Relaxed structures from a DFT study of B in place of Al paired with Sc in place of Al at the 180° domain wall on (21-30) in wurtzite AlN

They can include metastable forms and reference structures, such as a clean host or a free molecule. Learned potentials proposed many of the starting structures, and made any amorphous part.

The defect with the wall at one place (Al106BN108Sc), relaxed in r2SCAN+rVV10:
216
Lattice="9.9454 0 0 0 8.2116 0 -0.0002 2.931 27.5021" pbc="T T T"
N 2.64 0.243 0.369
N 7.614 0.24 0.367
Al 4.555 0.254 0.374
Al 9.528 0.254 0.37
N 0.15 1.988 0.698
Al 2.065 1.974 0.708
N 5.129 1.986 0.707
Al 7.044 1.971 0.708
N 2.637 5.528 1.39
Al 4.557 5.53 1.398
N 7.61 5.526 1.388
Al 9.531 5.529 1.395
N 0.167 7.28 1.701
Al 2.054 7.274 1.695
N 5.14 7.28 1.705
Al 7.027 7.272 1.695
N 2.65 2.591 2.38
Al 4.542 2.589 2.377
N 7.624 2.591 2.381
Al 9.514 2.59 2.373
N 0.165 4.343 2.72
Al 2.057 4.348 2.715
N 5.138 4.343 2.722
Al 7.03 4.347 2.714
N 2.647 7.868 3.394
Al 4.544 7.87 3.4
N 7.619 7.867 3.394
Al 9.516 7.87 3.397
N 0.161 1.417 3.732
Al 2.059 1.414 3.735
N 5.133 1.417 3.736
Al 7.032 1.414 3.736
N 2.648 4.932 4.412
Al 4.545 4.932 4.416
N 7.62 4.932 4.412
Al 9.517 4.932 4.414
N 0.161 6.692 4.748
Al 2.061 6.693 4.748
N 5.134 6.692 4.75
Al 7.033 6.693 4.748
N 2.648 2.002 5.429
Al 4.547 2.001 5.431
N 7.62 2.002 5.429
Al 9.52 2.001 5.428
N 0.161 3.762 5.767
Al 2.059 3.762 5.764
N 5.134 3.762 5.769
Al 7.031 3.762 5.764
N 2.648 7.277 6.443
Al 4.546 7.28 6.444
N 7.62 7.277 6.443
Al 9.518 7.28 6.441
N 0.161 0.827 6.782
Al 2.058 0.824 6.779
N 5.134 0.826 6.786
Al 7.031 0.824 6.78
Al 4.544 4.346 7.466
Al 9.517 4.346 7.464
N 2.652 4.351 7.458
N 7.625 4.351 7.459
N 0.165 6.103 7.796
Al 2.056 6.104 7.802
N 5.138 6.103 7.799
Al 7.029 6.105 7.803
N 2.656 1.414 8.474
Al 4.542 1.421 8.485
N 7.627 1.414 8.476
Al 9.514 1.421 8.481
N 0.152 3.167 8.79
Al 2.072 3.163 8.783
N 5.124 3.167 8.793
Al 7.045 3.164 8.784
N 2.642 6.707 9.473
Al 4.557 6.721 9.472
N 7.613 6.71 9.473
Al 9.529 6.722 9.468
Al 2.074 8.44 9.805
Al 7.042 8.442 9.808
N 0.16 8.453 9.805
N 5.127 8.453 9.814
Al 0.255 3.776 10.569
N 2.171 3.763 10.565
Al 5.229 3.776 10.572
N 7.143 3.764 10.566
Al 2.742 5.494 10.909
N 4.658 5.508 10.908
Al 7.715 5.496 10.908
N 9.631 5.508 10.902
N 2.177 9.049 11.583
Al 0.256 9.055 11.581
Al 5.225 9.052 11.595
N 7.144 9.05 11.585
Al 2.758 2.583 11.893
N 4.644 2.591 11.904
Al 7.729 2.583 11.893
N 9.616 2.588 11.897
Al 0.268 6.113 12.573
N 2.159 6.113 12.582
Al 5.244 6.112 12.579
N 7.136 6.114 12.584
Al 2.754 7.87 12.914
N 4.646 7.866 12.923
Al 7.729 7.874 12.913
N 9.62 7.874 12.9
Al 0.27 3.174 13.591
N 2.166 3.175 13.593
Al 5.24 3.179 13.6
N 7.137 3.175 13.593
Al 2.753 4.934 13.935
N 4.65 4.937 13.936
Al 7.726 4.932 13.936
N 9.625 4.923 13.922
Al 0.268 8.463 14.592
N 2.17 8.454 14.616
Al 5.24 8.46 14.616
N 7.13 8.465 14.61
Al 2.748 2.006 14.954
N 4.647 2.007 14.956
Al 7.726 2.01 14.955
N 9.628 2.017 14.964
Al 0.27 5.52 15.605
N 2.171 5.524 15.631
Al 5.237 5.513 15.632
N 7.127 5.508 15.63
N 9.58 7.248 15.851
Al 7.705 7.27 15.944
Al 2.777 7.281 15.969
N 4.681 7.281 15.975
Al 5.239 2.596 16.648
N 7.131 2.602 16.647
Al 0.265 2.643 16.661
N 2.167 2.594 16.655
Al 2.748 4.355 16.997
N 4.647 4.352 16.997
Al 7.726 4.363 17
N 9.629 4.419 17.024
Sc 0.184 7.844 17.735
N 7.209 7.843 17.696
N 2.25 7.863 17.672
Al 5.251 7.851 17.686
Al 2.779 9.629 18.006
N 4.682 9.625 18.009
Al 7.698 9.659 18.02
N 9.573 9.772 18.032
N 2.159 4.919 18.698
Al 5.234 4.927 18.695
N 7.139 4.925 18.702
Al 0.265 4.912 18.777
N 4.63 6.684 19.044
Al 2.717 6.683 19.055
Al 7.737 6.666 19.114
N 9.641 6.639 19.363
Al 0.268 10.167 19.734
N 2.162 10.197 19.697
Al 5.228 10.193 19.722
N 7.129 10.19 19.734
Al 2.754 3.742 20.046
N 4.651 3.747 20.044
Al 7.721 3.739 20.057
N 9.614 3.702 20.086
N 1.955 7.257 20.723
Al 5.214 7.271 20.73
N 7.084 7.274 20.742
B 0.278 7.218 20.756
N 9.683 8.822 21.02
Al 2.68 9 21.053
N 4.591 9.013 21.054
Al 7.758 8.984 21.051
N 2.156 4.335 21.73
Al 0.267 4.377 21.722
Al 5.231 4.355 21.733
N 7.14 4.366 21.736
N 9.69 6.219 21.967
Al 2.688 6.107 22.061
N 4.596 6.104 22.062
Al 7.762 6.127 22.05
Al 0.261 9.579 22.72
N 2.152 9.617 22.75
Al 5.23 9.613 22.733
N 7.143 9.616 22.727
Al 2.75 3.163 23.074
N 4.65 3.165 23.075
Al 7.723 3.168 23.069
N 9.621 3.162 23.051
Al 0.272 6.719 23.726
Al 5.23 6.686 23.745
N 7.139 6.685 23.744
N 2.16 6.693 23.765
Al 2.756 8.446 24.096
N 4.653 8.446 24.096
Al 7.721 8.445 24.091
N 9.614 8.455 24.102
Al 0.266 3.748 24.757
N 2.158 3.758 24.765
Al 5.24 3.751 24.772
N 7.131 3.756 24.764
Al 2.755 5.512 25.109
N 4.647 5.509 25.103
Al 7.727 5.511 25.101
N 9.619 5.514 25.069
Al 0.27 9.045 25.793
N 2.157 9.036 25.788
Al 5.242 9.04 25.795
N 7.127 9.034 25.785
Al 2.738 10.785 26.092
N 4.658 10.786 26.1
Al 7.712 10.783 26.089
N 9.631 10.791 26.094
Al 0.253 6.129 26.758
N 2.168 6.117 26.776
Al 5.229 6.129 26.774
N 7.147 6.114 26.774
Al 2.74 7.848 27.115
Al 7.714 7.848 27.112
N 4.655 7.859 27.12
N 9.628 7.859 27.116

The defect with the wall at one place (Al106BN108Sc), relaxed in r2SCAN+rVV10:
216
Lattice="9.9454 0 0 0 8.2116 0 -0.0002 2.931 27.5021" pbc="T T T"
N 2.643 0.245 0.373
N 7.615 0.244 0.372
Al 4.557 0.256 0.38
Al 9.53 0.257 0.376
N 0.155 1.989 0.71
Al 2.071 1.977 0.716
N 5.128 1.989 0.715
Al 7.044 1.975 0.716
N 2.642 5.531 1.393
Al 4.56 5.533 1.403
N 7.609 5.53 1.391
Al 9.53 5.535 1.388
N 0.169 7.281 1.705
Al 2.057 7.276 1.701
N 5.141 7.283 1.712
Al 7.027 7.276 1.7
N 2.65 2.595 2.392
Al 4.542 2.593 2.386
N 7.626 2.594 2.389
Al 9.518 2.594 2.381
N 5.14 4.347 2.731
N 0.166 4.355 2.707
Al 2.057 4.355 2.72
Al 7.032 4.351 2.721
N 2.649 7.868 3.401
Al 4.546 7.871 3.408
N 7.62 7.868 3.401
Al 9.516 7.866 3.399
N 0.161 1.404 3.729
Al 2.059 1.412 3.743
N 5.136 1.418 3.743
Al 7.032 1.415 3.743
N 2.656 4.946 4.418
Al 4.546 4.941 4.423
N 7.616 4.934 4.424
Al 9.518 4.944 4.4
N 0.157 6.71 4.772
Al 2.06 6.702 4.763
N 5.138 6.699 4.763
Al 7.037 6.699 4.762
N 2.659 1.989 5.437
Al 4.548 1.994 5.439
N 7.615 2.005 5.439
Al 9.515 2.001 5.413
N 0.206 3.729 5.658
Al 2.081 3.751 5.751
N 5.105 3.761 5.783
Al 7.008 3.762 5.777
N 2.654 7.294 6.455
Al 4.547 7.288 6.456
N 7.619 7.286 6.462
Al 9.521 7.335 6.469
Al 2.059 0.843 6.807
N 5.139 0.833 6.804
Al 7.037 0.836 6.804
N 0.157 0.899 6.831
N 2.576 4.323 7.503
Al 4.535 4.332 7.493
N 7.536 4.344 7.479
Sc 9.602 4.324 7.542
Al 2.088 6.139 7.828
N 5.103 6.106 7.816
Al 7.007 6.11 7.813
N 0.213 6.252 7.839
N 2.647 1.405 8.509
Al 4.552 1.408 8.503
N 7.627 1.4 8.506
Al 9.521 1.392 8.584
Al 2.049 3.147 8.921
N 5.156 3.165 8.851
Al 7.069 3.164 8.862
N 0.144 3.119 9.171
Al 9.518 6.647 9.541
N 2.657 6.671 9.541
Al 4.558 6.673 9.529
N 7.624 6.678 9.504
N 0.172 8.394 9.893
Al 2.065 8.431 9.864
N 5.135 8.439 9.851
Al 7.032 8.435 9.854
N 7.831 3.738 10.53
N 2.703 3.754 10.549
Al 4.572 3.752 10.538
B 9.508 3.698 10.564
N 0.103 5.302 10.828
Al 2.027 5.465 10.858
N 5.194 5.493 10.862
Al 7.106 5.481 10.861
Al 4.555 9.047 11.54
N 7.63 9.027 11.537
N 2.646 9.058 11.544
Al 9.519 9.069 11.529
N 0.096 2.7 11.774
Al 2.024 2.608 11.858
N 5.19 2.585 11.87
Al 7.098 2.587 11.868
N 2.643 6.096 12.535
Al 4.556 6.094 12.54
Al 9.525 6.06 12.527
N 7.634 6.098 12.557
N 0.165 7.855 12.859
Al 2.063 7.86 12.877
N 5.136 7.857 12.883
Al 7.036 7.855 12.882
Al 9.514 3.199 13.534
N 2.647 3.165 13.551
Al 4.555 3.167 13.552
N 7.625 3.174 13.573
N 0.172 4.936 13.91
Al 2.065 4.926 13.899
N 5.133 4.927 13.904
Al 7.03 4.927 13.903
N 2.654 8.448 14.571
Al 4.546 8.443 14.58
Al 9.519 8.44 14.564
N 7.628 8.45 14.572
N 0.167 1.995 14.877
Al 2.059 1.992 14.908
N 5.139 1.99 14.911
Al 7.031 1.993 14.916
N 2.659 5.515 15.592
Al 4.544 5.521 15.602
N 7.629 5.517 15.595
Al 9.516 5.525 15.601
N 0.154 7.272 15.902
Al 2.074 7.264 15.897
N 5.127 7.267 15.907
Al 7.048 7.266 15.899
N 2.639 2.595 16.582
Al 4.556 2.61 16.582
N 7.618 2.597 16.584
Al 9.533 2.609 16.566
N 0.158 4.34 16.923
Al 2.071 4.328 16.92
N 5.13 4.339 16.928
Al 7.046 4.329 16.922
Al 0.258 7.877 17.68
N 2.172 7.863 17.677
Al 5.23 7.877 17.684
N 7.145 7.867 17.679
Al 2.742 9.594 18.018
N 4.657 9.609 18.017
Al 7.721 9.597 18.017
N 9.636 9.611 18.008
Al 0.255 4.94 18.704
N 2.175 4.938 18.698
Al 5.228 4.941 18.708
N 7.149 4.939 18.7
Al 2.759 6.684 19.005
N 4.646 6.691 19.014
Al 7.731 6.686 19.005
N 9.618 6.692 19.011
Al 0.271 10.213 19.683
N 2.162 10.214 19.69
Al 5.244 10.212 19.686
N 7.136 10.214 19.69
Al 2.756 3.759 20.024
N 4.648 3.754 20.032
Al 7.729 3.759 20.024
N 9.62 3.754 20.03
Al 0.269 7.281 20.707
N 2.166 7.279 20.703
Al 5.242 7.281 20.709
N 7.139 7.279 20.704
Al 2.754 9.037 21.045
N 4.652 9.04 21.046
Al 7.727 9.037 21.045
N 9.625 9.04 21.042
Al 0.268 4.343 21.724
N 2.165 4.344 21.721
Al 5.241 4.343 21.726
N 7.138 4.344 21.722
Al 2.752 6.104 22.058
N 4.652 6.104 22.059
Al 7.725 6.104 22.058
N 9.624 6.104 22.057
Al 0.266 9.624 22.738
N 2.165 9.625 22.739
Al 5.239 9.624 22.741
N 7.138 9.625 22.739
Al 2.754 3.174 23.074
N 4.651 3.173 23.079
Al 7.727 3.173 23.074
N 9.624 3.173 23.077
Al 0.267 6.691 23.751
N 2.165 6.689 23.753
Al 5.24 6.691 23.753
N 7.138 6.689 23.753
Al 2.755 8.447 24.09
N 4.652 8.45 24.096
Al 7.728 8.447 24.089
N 9.625 8.45 24.092
Al 0.269 3.758 24.774
N 2.161 3.763 24.768
Al 5.241 3.758 24.776
N 7.133 3.762 24.768
Al 2.756 5.517 25.112
N 4.647 5.515 25.108
Al 7.729 5.516 25.112
N 9.62 5.515 25.106
Al 0.271 9.044 25.791
N 2.158 9.037 25.785
Al 5.243 9.044 25.794
N 7.13 9.038 25.784
Al 2.741 10.788 26.094
N 4.661 10.79 26.103
Al 7.713 10.787 26.093
N 9.633 10.79 26.1
Al 0.256 6.134 26.778
N 2.172 6.121 26.783
Al 5.228 6.133 26.781
N 7.143 6.119 26.783
Al 2.744 7.853 27.117
N 4.659 7.865 27.124
Al 7.712 7.852 27.114
N 9.626 7.864 27.114

The defect with the wall at one place (Al106BN108Sc), relaxed in r2SCAN+rVV10:
216
Lattice="9.9454 0 0 0 8.2116 0 -0.0002 2.931 27.5021" pbc="T T T"
N 2.64 0.243 0.367
N 7.613 0.242 0.366
Al 4.555 0.255 0.373
Al 9.528 0.255 0.37
N 0.153 1.986 0.708
Al 2.068 1.974 0.712
N 5.126 1.987 0.71
Al 7.042 1.973 0.711
N 2.636 5.529 1.391
Al 4.557 5.532 1.399
N 7.609 5.529 1.39
Al 9.53 5.532 1.397
N 0.167 7.282 1.702
Al 2.054 7.276 1.696
N 5.139 7.282 1.705
Al 7.026 7.276 1.695
N 2.65 2.592 2.384
Al 4.541 2.591 2.38
N 7.623 2.592 2.384
Al 9.514 2.591 2.379
N 0.165 4.344 2.722
Al 2.056 4.349 2.717
N 5.137 4.345 2.724
Al 7.029 4.349 2.716
N 2.646 7.87 3.396
Al 4.543 7.872 3.4
N 7.619 7.87 3.394
Al 9.516 7.873 3.397
N 0.16 1.419 3.738
Al 2.058 1.416 3.74
N 5.133 1.419 3.74
Al 7.031 1.417 3.739
N 2.647 4.933 4.414
Al 4.544 4.933 4.418
N 7.619 4.934 4.414
Al 9.516 4.933 4.416
N 0.161 6.694 4.744
Al 2.06 6.694 4.75
Al 7.031 6.695 4.747
N 5.132 6.694 4.75
N 2.646 2.003 5.435
Al 4.546 2.003 5.435
N 7.619 2.004 5.433
Al 9.519 2.004 5.434
N 0.159 3.765 5.771
Al 2.056 3.764 5.768
N 5.135 3.764 5.772
Al 7.032 3.765 5.769
N 2.646 7.277 6.446
Al 4.543 7.282 6.443
N 7.619 7.28 6.441
Al 9.517 7.282 6.434
N 0.159 0.825 6.786
Al 2.056 0.823 6.784
N 5.132 0.828 6.789
Al 7.029 0.826 6.782
Al 4.541 4.349 7.468
Al 9.519 4.349 7.473
N 2.651 4.353 7.462
N 7.625 4.355 7.467
N 0.165 6.113 7.788
Al 2.058 6.108 7.81
N 5.134 6.106 7.798
Al 7.022 6.11 7.799
N 2.652 1.405 8.482
Al 4.537 1.419 8.488
N 7.627 1.418 8.477
Al 9.515 1.417 8.484
N 0.165 3.153 8.783
Al 2.082 3.158 8.784
N 5.116 3.167 8.795
Al 7.038 3.164 8.787
Al 9.504 6.735 9.447
N 2.652 6.705 9.484
Al 4.571 6.728 9.476
N 7.586 6.727 9.47
Al 2.068 8.436 9.823
N 0.148 8.462 9.835
N 5.122 8.464 9.824
Al 7.035 8.458 9.815
N 7.13 3.749 10.571
Al 0.264 3.767 10.552
N 2.182 3.761 10.569
Al 5.225 3.765 10.577
N 9.588 5.466 10.793
Al 2.775 5.488 10.914
N 4.697 5.511 10.911
Al 7.691 5.484 10.883
Al 0.254 9.106 11.615
N 2.177 9.05 11.601
Al 5.225 9.06 11.605
N 7.139 9.065 11.595
Al 2.753 2.587 11.912
N 4.639 2.595 11.922
Al 7.731 2.598 11.915
N 9.624 2.656 11.948
Sc 0.19 6.089 12.647
N 2.25 6.104 12.593
Al 5.256 6.095 12.604
N 7.204 6.089 12.617
Al 2.781 7.869 12.924
N 4.677 7.862 12.934
Al 7.699 7.901 12.938
N 9.568 8.01 12.958
N 2.159 3.16 13.618
Al 5.237 3.172 13.621
N 7.141 3.168 13.621
Al 0.267 3.156 13.702
Al 2.717 4.922 13.977
N 4.63 4.928 13.965
Al 7.738 4.909 14.033
N 9.643 4.884 14.28
N 2.162 8.436 14.619
Al 5.229 8.433 14.646
Al 0.269 8.407 14.658
N 7.128 8.43 14.655
N 9.614 1.943 15.006
Al 2.752 1.982 14.966
N 4.651 1.988 14.965
Al 7.72 1.98 14.977
N 1.955 5.498 15.644
B 0.278 5.46 15.676
Al 5.215 5.512 15.651
N 7.084 5.515 15.662
N 9.683 7.062 15.942
Al 2.68 7.241 15.975
Al 7.758 7.226 15.972
N 4.591 7.253 15.976
Al 0.267 2.618 16.643
N 2.156 2.575 16.651
Al 5.231 2.596 16.655
N 7.14 2.607 16.658
N 9.69 4.46 16.887
Al 2.687 4.348 16.982
N 4.596 4.345 16.983
Al 7.761 4.368 16.971
Al 0.261 7.82 17.639
N 7.142 7.856 17.647
N 2.151 7.857 17.67
Al 5.231 7.854 17.652
Al 2.748 9.614 17.999
N 4.65 9.616 17.997
Al 7.721 9.62 17.994
N 9.62 9.613 17.973
Al 0.271 4.959 18.648
N 2.16 4.936 18.686
Al 5.23 4.927 18.666
N 7.138 4.928 18.664
Al 2.754 6.69 19.02
N 4.652 6.688 19.016
Al 7.718 6.69 19.015
N 9.612 6.697 19.022
Al 0.264 10.201 19.675
N 2.161 10.207 19.689
Al 5.237 10.205 19.69
N 7.135 10.205 19.688
Al 2.75 3.755 20.026
N 4.65 3.754 20.025
Al 7.722 3.755 20.017
N 9.621 3.759 19.991
Al 0.265 7.28 20.706
N 2.163 7.278 20.71
Al 5.236 7.276 20.708
N 7.133 7.277 20.707
Al 2.75 9.037 21.046
N 4.648 9.035 21.046
Al 7.723 9.036 21.044
N 9.621 9.04 21.041
Al 0.262 4.342 21.702
N 2.16 4.342 21.717
Al 5.238 4.342 21.718
N 7.137 4.342 21.713
Al 2.75 6.101 22.06
N 4.648 6.1 22.06
Al 7.724 6.102 22.058
N 9.621 6.101 22.055
Al 0.263 9.624 22.736
N 2.162 9.623 22.739
Al 5.236 9.622 22.74
N 7.135 9.623 22.738
Al 2.751 3.172 23.071
N 4.649 3.172 23.073
Al 7.725 3.172 23.068
N 9.621 3.175 23.064
Al 0.264 6.688 23.748
N 2.162 6.687 23.753
Al 5.237 6.689 23.751
N 7.135 6.687 23.751
Al 2.752 8.445 24.088
N 4.649 8.447 24.094
Al 7.725 8.445 24.087
N 9.622 8.448 24.09
Al 0.266 3.757 24.765
N 2.158 3.761 24.764
Al 5.239 3.756 24.771
N 7.131 3.761 24.762
Al 2.754 5.514 25.111
N 4.645 5.513 25.106
Al 7.727 5.514 25.109
N 9.617 5.513 25.104
Al 0.269 9.042 25.79
N 2.155 9.036 25.783
Al 5.241 9.042 25.792
N 7.128 9.035 25.782
Al 2.738 10.786 26.089
N 4.659 10.788 26.097
Al 7.711 10.785 26.087
N 9.631 10.789 26.093
Al 0.254 6.132 26.776
N 2.169 6.119 26.78
Al 5.227 6.132 26.778
N 7.142 6.119 26.78
Al 2.74 7.851 27.115
N 4.655 7.863 27.121
Al 7.713 7.851 27.114
N 9.627 7.863 27.119

The defect with the wall at one place (Al106BN108Sc), relaxed in r2SCAN+rVV10:
216
Lattice="9.9454 0 0 0 8.2116 0 -0.0002 2.931 27.5021" pbc="T T T"
N 2.642 0.243 0.368
N 7.615 0.242 0.366
Al 4.557 0.255 0.374
Al 9.53 0.255 0.369
N 0.155 1.986 0.707
Al 2.07 1.974 0.711
N 5.128 1.986 0.71
Al 7.043 1.973 0.711
N 2.639 5.53 1.391
Al 4.559 5.532 1.4
N 7.612 5.529 1.39
Al 9.532 5.532 1.396
N 0.169 7.282 1.7
Al 2.056 7.276 1.696
N 5.142 7.282 1.706
Al 7.029 7.275 1.696
N 2.653 2.593 2.383
Al 4.544 2.591 2.38
N 7.626 2.593 2.382
Al 9.517 2.591 2.376
N 0.168 4.345 2.72
Al 2.06 4.35 2.717
N 5.14 4.345 2.725
Al 7.032 4.35 2.717
N 2.65 7.87 3.395
Al 4.546 7.872 3.402
N 7.621 7.87 3.394
Al 9.519 7.873 3.394
N 0.164 1.419 3.734
Al 2.062 1.417 3.737
N 5.136 1.419 3.739
Al 7.034 1.417 3.737
N 2.651 4.934 4.415
Al 4.548 4.935 4.42
N 7.623 4.934 4.414
Al 9.52 4.935 4.413
N 0.165 6.695 4.739
Al 2.065 6.696 4.749
Al 7.035 6.695 4.749
N 5.136 6.695 4.755
N 2.651 2.004 5.431
Al 4.549 2.003 5.433
N 7.624 2.004 5.43
Al 9.522 2.004 5.427
N 0.165 3.763 5.765
Al 2.063 3.763 5.77
N 5.138 3.763 5.775
Al 7.037 3.764 5.771
N 2.654 7.283 6.445
N 7.621 7.282 6.444
Al 9.521 7.284 6.429
Al 4.552 7.282 6.453
N 0.165 0.828 6.777
Al 2.063 0.83 6.782
N 5.137 0.832 6.789
Al 7.033 0.831 6.781
N 2.651 4.348 7.465
N 7.627 4.349 7.466
Al 4.549 4.35 7.468
Al 9.526 4.352 7.457
N 0.168 6.118 7.774
Al 2.064 6.109 7.797
N 5.139 6.108 7.813
Al 7.035 6.108 7.8
N 2.656 1.417 8.478
Al 4.546 1.415 8.488
N 7.627 1.418 8.475
Al 9.519 1.409 8.472
N 0.173 3.154 8.797
Al 2.064 3.172 8.822
N 5.141 3.174 8.824
Al 7.03 3.172 8.818
N 2.668 6.699 9.495
Al 4.554 6.702 9.517
N 7.632 6.703 9.496
Al 9.521 6.716 9.464
Al 2.075 8.447 9.811
N 0.152 8.464 9.824
N 5.128 8.451 9.819
Al 7.047 8.452 9.809
N 2.656 3.774 10.494
Al 4.569 3.792 10.503
N 7.616 3.768 10.489
Al 9.53 3.776 10.456
N 0.175 5.489 10.704
Al 2.071 5.506 10.813
Al 7.073 5.507 10.831
N 5.165 5.525 10.855
Al 0.261 9.118 11.603
N 2.177 9.05 11.592
Al 5.225 9.061 11.597
N 7.135 9.061 11.59
Al 2.743 2.572 11.941
N 4.659 2.58 11.942
Al 7.718 2.581 11.945
N 9.639 2.654 11.967
N 2.204 6.1 12.591
Al 5.242 6.101 12.639
N 7.259 6.087 12.639
Sc 0.088 6.083 12.662
Al 2.762 7.849 12.911
N 4.665 7.858 12.928
Al 7.703 7.909 12.94
N 9.568 8.027 12.953
N 2.154 3.16 13.623
Al 5.231 3.172 13.618
N 7.13 3.169 13.629
Al 0.267 3.15 13.704
Al 2.694 4.93 13.96
N 4.614 4.927 13.964
Al 7.736 4.899 14.051
N 9.636 4.864 14.3
N 2.162 8.435 14.614
Al 5.218 8.435 14.645
Al 0.27 8.407 14.656
N 7.119 8.431 14.654
N 9.609 1.94 15.012
Al 2.75 1.98 14.969
N 4.647 1.989 14.968
Al 7.716 1.977 14.984
N 1.949 5.495 15.644
B 0.275 5.452 15.682
Al 5.204 5.511 15.655
N 7.073 5.512 15.669
N 9.676 7.061 15.938
Al 2.673 7.239 15.972
Al 7.751 7.225 15.972
N 4.585 7.253 15.975
Al 0.262 2.616 16.647
N 2.151 2.573 16.652
Al 5.226 2.595 16.657
N 7.136 2.607 16.662
N 9.685 4.458 16.896
Al 2.682 4.346 16.981
N 4.59 4.343 16.986
Al 7.757 4.367 16.978
Al 0.256 7.818 17.638
N 7.138 7.856 17.648
N 2.147 7.856 17.669
Al 5.226 7.853 17.652
Al 2.743 9.612 18
N 4.646 9.614 17.999
Al 7.718 9.618 17.997
N 9.616 9.612 17.976
N 2.156 4.935 18.688
Al 5.225 4.926 18.669
N 7.133 4.928 18.669
Al 0.268 4.958 18.653
Al 2.75 6.689 19.019
N 4.648 6.688 19.016
Al 7.715 6.689 19.016
N 9.609 6.697 19.022
Al 0.261 10.2 19.677
N 2.158 10.205 19.69
Al 5.234 10.203 19.692
N 7.132 10.204 19.691
Al 2.748 3.754 20.027
N 4.647 3.753 20.027
Al 7.72 3.754 20.02
N 9.618 3.757 19.994
Al 0.262 7.28 20.707
N 2.16 7.277 20.71
Al 5.234 7.275 20.709
N 7.13 7.276 20.708
Al 2.748 9.036 21.047
N 4.645 9.034 21.048
Al 7.721 9.035 21.046
N 9.619 9.039 21.043
Al 0.26 4.341 21.703
N 2.158 4.341 21.718
Al 5.236 4.341 21.719
N 7.135 4.342 21.715
Al 2.748 6.1 22.06
N 4.646 6.099 22.061
Al 7.722 6.101 22.058
N 9.62 6.1 22.056
Al 0.262 9.623 22.737
N 2.161 9.623 22.74
Al 5.234 9.622 22.741
N 7.133 9.622 22.739
Al 2.75 3.171 23.072
N 4.647 3.171 23.075
Al 7.724 3.171 23.069
N 9.62 3.174 23.066
Al 0.264 6.688 23.749
N 2.161 6.686 23.753
Al 5.236 6.689 23.752
N 7.134 6.686 23.752
Al 2.752 8.445 24.089
N 4.649 8.447 24.095
Al 7.725 8.445 24.088
N 9.622 8.447 24.091
Al 0.266 3.757 24.766
N 2.158 3.761 24.765
Al 5.239 3.756 24.772
N 7.131 3.761 24.763
Al 2.754 5.514 25.111
N 4.645 5.512 25.107
Al 7.727 5.514 25.11
N 9.617 5.513 25.104
Al 0.269 9.042 25.79
N 2.156 9.035 25.784
Al 5.242 9.041 25.793
N 7.129 9.035 25.783
Al 2.739 10.785 26.09
N 4.66 10.788 26.098
Al 7.711 10.785 26.088
N 9.631 10.788 26.093
Al 0.255 6.132 26.776
N 2.17 6.12 26.78
Al 5.228 6.132 26.778
N 7.143 6.119 26.78
Al 2.742 7.851 27.116
N 4.656 7.863 27.122
Al 7.714 7.851 27.114
N 9.628 7.863 27.118
